Relaxed crystal structures

BiSe2 (P-3m1), relaxed in r2SCAN+rVV10:
{"group": "P-3m1", "cell": {"a": 4.231, "c": 5.162}, "sites": [["Bi", "1a", 0, 0, 0], ["Se", "2d", "1/3", "2/3", 0.313]]}

Bi7Se11 (P-3m1), relaxed in r2SCAN+rVV10:
{"group": "P-3m1", "cell": {"a": 4.115, "c": 35.432}, "sites": [["Bi", "1a", 0, 0, 0], ["Se", "2d", "1/3", "2/3", 0.0471], ["Se", "2d", "2/3", "1/3", 0.1232], ["Bi", "2c", 0, 0, 0.1675], ["Se", "2d", "1/3", "2/3", 0.2228], ["Bi", "2d", "2/3", "1/3", 0.2775], ["Se", "2c", 0, 0, 0.3218], ["Se", "2d", "1/3", "2/3", 0.4008], ["Bi", "2d", "2/3", "1/3", 0.4451], ["Se", "1b", 0, 0, 0.5]]}

Bi12Se19 (R-3m), relaxed in r2SCAN+rVV10:
{"group": "R-3m", "cell": {"a": 4.117, "c": 182.282}, "sites": [["Bi", "6c", 0, 0, 0.3177], ["Bi", "6c", 0, 0, 0.2852], ["Bi", "6c", 0, 0, 0.4028], ["Bi", "6c", 0, 0, 0.4354], ["Bi", "6c", 0, 0, 0.1234], ["Bi", "6c", 0, 0, 0.156], ["Se", "6c", 0, 0, 0.3397], ["Se", "6c", 0, 0, 0.0248], ["Se", "6c", 0, 0, 0.3728], ["Se", "6c", 0, 0, 0.0588], ["Se", "6c", 0, 0, 0.2553], ["Se", "6c", 0, 0, 0.0935], ["Se", "6c", 0, 0, 0.2206], ["Se", "6c", 0, 0, 0.4653], ["Se", "6c", 0, 0, 0.1859], ["Se", "3b", 0, 0, 0.5]]}

Bi7Se11 (R-3m), relaxed in r2SCAN+rVV10:
{"group": "R-3m", "cell": {"a": 4.117, "c": 106.786}, "sites": [["Bi", "3a", 0, 0, 0], ["Bi", "6c", 0, 0, 0.3897], ["Bi", "6c", 0, 0, 0.0928], ["Bi", "6c", 0, 0, 0.1485], ["Se", "6c", 0, 0, 0.3489], ["Se", "6c", 0, 0, 0.0417], ["Se", "6c", 0, 0, 0.2587], ["Se", "6c", 0, 0, 0.4409], ["Se", "6c", 0, 0, 0.1996], ["Se", "3b", 0, 0, 0.5]]}

Bi7Se11 (P3m1), relaxed in r2SCAN+rVV10:
{"group": "P3m1", "cell": {"a": 4.116, "c": 35.552}, "sites": [["Bi", "1a", 0, 0, 0], ["Se", "1c", "2/3", "1/3", 0.0466], ["Se", "1b", "1/3", "2/3", 0.1267], ["Bi", "1c", "2/3", "1/3", 0.1707], ["Se", "1a", 0, 0, 0.2257], ["Bi", "1b", "1/3", "2/3", 0.2803], ["Se", "1c", "2/3", "1/3", 0.3244], ["Se", "1a", 0, 0, 0.4033], ["Bi", "1b", "1/3", "2/3", 0.4474], ["Se", "1c", "2/3", "1/3", 0.5021], ["Bi", "1a", 0, 0, 0.5568], ["Se", "1b", "1/3", "2/3", 0.6009], ["Se", "1c", "2/3", "1/3", 0.6798], ["Bi", "1a", 0, 0, 0.724], ["Se", "1b", "1/3", "2/3", 0.7785], ["Bi", "1c", "2/3", "1/3", 0.8336], ["Se", "1a", 0, 0, 0.8776], ["Se", "1b", "1/3", "2/3", 0.9531]]}

Bi12Se19 (R-3m), relaxed in r2SCAN+rVV10:
{"group": "R-3m", "cell": {"a": 4.109, "c": 184.734}, "sites": [["Bi", "6c", 0, 0, 0.3167], ["Bi", "6c", 0, 0, 0.3711], ["Bi", "6c", 0, 0, 0.0706], ["Bi", "6c", 0, 0, 0.4361], ["Bi", "6c", 0, 0, 0.1239], ["Bi", "6c", 0, 0, 0.1561], ["Se", "6c", 0, 0, 0.3414], ["Se", "6c", 0, 0, 0.0271], ["Se", "6c", 0, 0, 0.2871], ["Se", "6c", 0, 0, 0.395], ["Se", "6c", 0, 0, 0.2537], ["Se", "6c", 0, 0, 0.0943], ["Se", "6c", 0, 0, 0.2199], ["Se", "6c", 0, 0, 0.4658], ["Se", "6c", 0, 0, 0.1857], ["Se", "3b", 0, 0, 0.5]]}

Bi7Se11 (R-3m), relaxed in optB88-vdW:
{"group": "R-3m", "cell": {"a": 4.162, "c": 106.66}, "sites": [["Bi", "3a", 0, 0, 0], ["Bi", "6c", 0, 0, 0.3897], ["Bi", "6c", 0, 0, 0.2401], ["Bi", "6c", 0, 0, 0.1851], ["Se", "6c", 0, 0, 0.3493], ["Se", "6c", 0, 0, 0.2919], ["Se", "6c", 0, 0, 0.0749], ["Se", "6c", 0, 0, 0.4415], ["Se", "6c", 0, 0, 0.1333], ["Se", "3b", 0, 0, 0.5]]}

Bi12Se19 (C2/m), relaxed in r2SCAN+rVV10:
{"group": "C2/m", "cell": {"a": 7.19, "b": 4.155, "c": 60.099, "beta": 90.63}, "sites": [["Se", "4i", 0.9084, 0, 0.0164], ["Bi", "4i", 0.574, 0, 0.0468], ["Se", "4i", 0.2646, 0, 0.0733], ["Se", "4i", 0.9647, 0, 0.1182], ["Bi", "4i", 0.6335, 0, 0.1441], ["Se", "4i", 0.3043, 0, 0.1762], ["Bi", "4i", 0.9737, 0, 0.2083], ["Se", "4i", 0.6429, 0, 0.2341], ["Se", "4i", 0.314, 0, 0.2802], ["Bi", "4i", 0.9828, 0, 0.306], ["Se", "4i", 0.6524, 0, 0.3381], ["Bi", "4i", 0.3218, 0, 0.3702], ["Se", "4i", 0.9909, 0, 0.396], ["Se", "4i", 0.6616, 0, 0.4421], ["Bi", "4i", 0.3305, 0, 0.4679], ["Se", "2c", 0, 0, 0.5]]}

Bi12Se19 (P21/m), relaxed in r2SCAN+rVV10:
{"group": "P2_1/m", "cell": {"a": 7.182, "b": 4.127, "c": 61.995, "beta": 92.26}, "sites": [["Se", "2e", 0.0851, 0.25, -0.0014], ["Se", "2e", 0.7686, 0.25, 0.0488], ["Se", "2e", 0.2755, 0.75, 0.0486], ["Bi", "2e", 0.1142, 0.25, 0.0735], ["Bi", "2e", 0.6132, 0.75, 0.074], ["Se", "2e", 0.4549, 0.25, 0.1052], ["Se", "2e", 0.9586, 0.75, 0.105], ["Bi", "2e", 0.8006, 0.25, 0.1363], ["Bi", "2e", 0.2998, 0.75, 0.1364], ["Se", "2e", 0.1407, 0.25, 0.1615], ["Se", "2e", 0.6422, 0.75, 0.1614], ["Se", "2e", 0.4892, 0.25, 0.2066], ["Se", "2e", 0.9892, 0.75, 0.2067], ["Bi", "2e", 0.8306, 0.25, 0.2318], ["Bi", "2e", 0.3306, 0.75, 0.2318], ["Se", "2e", 0.174, 0.25, 0.2631], ["Se", "2e", 0.6739, 0.75, 0.2631], ["Bi", "2e", 0.5173, 0.25, 0.2943], ["Bi", "2e", 0.0172, 0.75, 0.2943], ["Se", "2e", 0.8587, 0.25, 0.3195], ["Se", "2e", 0.3587, 0.75, 0.3195], ["Se", "2e", 0.2065, 0.25, 0.3646], ["Se", "2e", 0.7065, 0.75, 0.3646], ["Bi", "2e", 0.548, 0.25, 0.3898], ["Bi", "2e", 0.048, 0.75, 0.3898], ["Se", "2e", 0.8913, 0.25, 0.421], ["Se", "2e", 0.3913, 0.75, 0.421], ["Bi", "2e", 0.2346, 0.25, 0.4523], ["Bi", "2e", 0.7346, 0.75, 0.4523], ["Se", "2e", 0.5761, 0.25, 0.4774], ["Se", "2e", 0.0761, 0.75, 0.4774]]}
